Relaxed surfaces of Al4Ga2O9 (P-3c1)

Miller indices refer to the conventional cell with roughly a = 4.8 Å, c = 13.2 Å. A slab's termination, or an adsorbate's site, needn't be the most stable one. Unless it was free, the lattice is the bulk crystal's, which may come from another functional.

A (0001) slab (8 Al, 4 Ga and 18 O atoms), relaxed in r2SCAN:
30
Lattice="4.8322 0 0 -2.4161 4.1848 0 0 0 26.4501" pbc="T T F"
Ga 0 2.79 7.618
O 1.574 0.148 7.777
O 3.917 1.29 7.777
O 1.757 2.748 7.777
Al 0 0 8.651
Al 2.416 1.395 8.926
O 0.747 1.304 9.922
O -1.66 2.886 9.922
O 0.914 4.179 9.922
Al 0 2.79 10.815
Al 0 0 11.234
O -0.691 1.49 12.085
O 1.471 2.841 12.085
O -0.78 4.038 12.085
Ga 2.416 1.395 12.877
Ga 0 2.79 13.573
O 3.196 0.146 14.365
O 0.945 1.343 14.365
O 3.107 2.695 14.365
Al 0 0 15.216
Al 2.416 1.395 15.635
O 1.503 0.005 16.529
O 4.076 1.299 16.529
O 1.669 2.881 16.529
Al 0 2.79 17.524
Al 0 0 17.799
O 0.659 1.437 18.673
O -1.501 2.895 18.673
O 0.842 4.037 18.673
Ga 2.416 1.395 18.832
